Relaxed surfaces of Mo2Pd (C2/m)

Miller indices refer to the conventional cell with roughly a = 4.5 Å, b = 9.4 Å, c = 17.7 Å, beta = 95.4°. A slab's termination, or an adsorbate's site, needn't be the most stable one. Unless it was free, the lattice is the bulk crystal's, which may come from another functional.

A (001) slab (16 Mo and 8 Pd atoms), relaxed in r2SCAN with the first 12 atoms held:
24
Lattice="4.4362 0 0 2.2181 4.7045 0 0 0 30.0612" pbc="T T F"
Pd 1.177 1.429 5.958
Pd 3.395 3.275 5.958
Mo 3.387 0 6.228
Pd 3.007 1.556 8.215
Pd 5.225 3.149 8.215
Pd 0.774 0 8.263
Mo 4.814 1.558 10.432
Mo 2.596 3.146 10.432
Mo 2.593 0 10.459
Mo 0.395 0 12.648
Mo 2.614 1.567 12.652
Mo 4.832 3.137 12.652
Mo 2.62 0 14.878
Mo 4.836 1.568 14.889
Mo 2.618 3.137 14.889
Mo 0.405 0 17.112
Mo 2.622 1.569 17.12
Mo 4.84 3.135 17.12
Mo 2.643 0 19.324
Mo 4.859 1.568 19.328
Mo 2.641 3.136 19.328
Pd 4.326 0 21.458
Pd 2.109 1.567 21.456
Pd 4.327 3.137 21.456

A (001) slab (48 Mo and 24 Pd atoms), relaxed in r2SCAN with the first 36 atoms held:
72
Lattice="6.6543 4.7045 0 -6.6543 4.7045 0 0 0 30.0612" pbc="T T F"
Pd 2.117 1.568 6.101
Pd -0.101 3.137 6.101
Pd 4.335 3.137 6.101
Pd -2.318 4.705 6.101
Pd 2.118 4.705 6.101
Pd 6.554 4.705 6.101
Pd -0.101 6.272 6.101
Pd 4.335 6.272 6.101
Pd 2.117 7.841 6.101
Mo 0.438 1.569 8.231
Mo -1.78 3.135 8.231
Mo 2.656 3.135 8.231
Mo -3.998 4.705 8.231
Mo 0.438 4.705 8.231
Mo 4.875 4.705 8.231
Mo -1.78 6.274 8.231
Mo 2.656 6.274 8.231
Mo 0.438 7.84 8.231
Mo -1.802 1.567 10.441
Mo -4.02 3.137 10.441
Mo 0.416 3.137 10.441
Mo -6.237 4.705 10.437
Mo -1.8 4.705 10.437
Mo 2.636 4.705 10.437
Mo -4.02 6.272 10.441
Mo 0.416 6.272 10.441
Mo -1.802 7.842 10.441
Mo 0.406 1.569 12.675
Mo -1.812 3.136 12.675
Mo 2.624 3.136 12.675
Mo -4.03 4.705 12.675
Mo 0.406 4.705 12.675
Mo 4.842 4.705 12.675
Mo -1.812 6.273 12.675
Mo 2.624 6.273 12.675
Mo 0.406 7.84 12.675
Mo -1.805 1.567 14.911
Mo -4.035 3.137 14.891
Mo 0.411 3.136 14.914
Mo -6.258 4.712 14.913
Mo -1.821 4.703 14.907
Mo 2.629 4.704 14.924
Mo -4.039 6.277 14.913
Mo 0.396 6.266 14.886
Mo -1.827 7.852 14.913
Mo 0.366 7.853 17.049
Mo -4.064 4.694 17.088
Mo 0.384 4.657 17.097
Mo -1.842 6.205 17.09
Mo 2.582 6.254 17.08
Mo 0.422 1.619 17.19
Mo -1.848 3.121 17.15
Mo 2.653 3.196 17.205
Mo 4.871 4.784 17.169
Pd -6.095 4.571 19.232
Pd 0.649 6.269 19.208
Pd -1.727 7.754 19.23
Pd -3.729 3.148 19.305
Pd -1.517 4.684 19.329
Pd 3.101 4.998 19.375
Pd -3.859 6.103 19.359
Pd -1.259 1.83 19.541
Pd 0.956 3.384 19.491
Mo 5.45 4.528 21.219
Mo -3.249 4.592 21.376
Mo 1.215 5.198 21.399
Pd 1.012 1.251 21.531
Pd 3.094 3.356 21.524
Pd 1.145 7.849 21.545
Pd -1.214 6.359 21.563
Pd -0.797 3.584 21.747
Pd 3.567 6.408 21.703
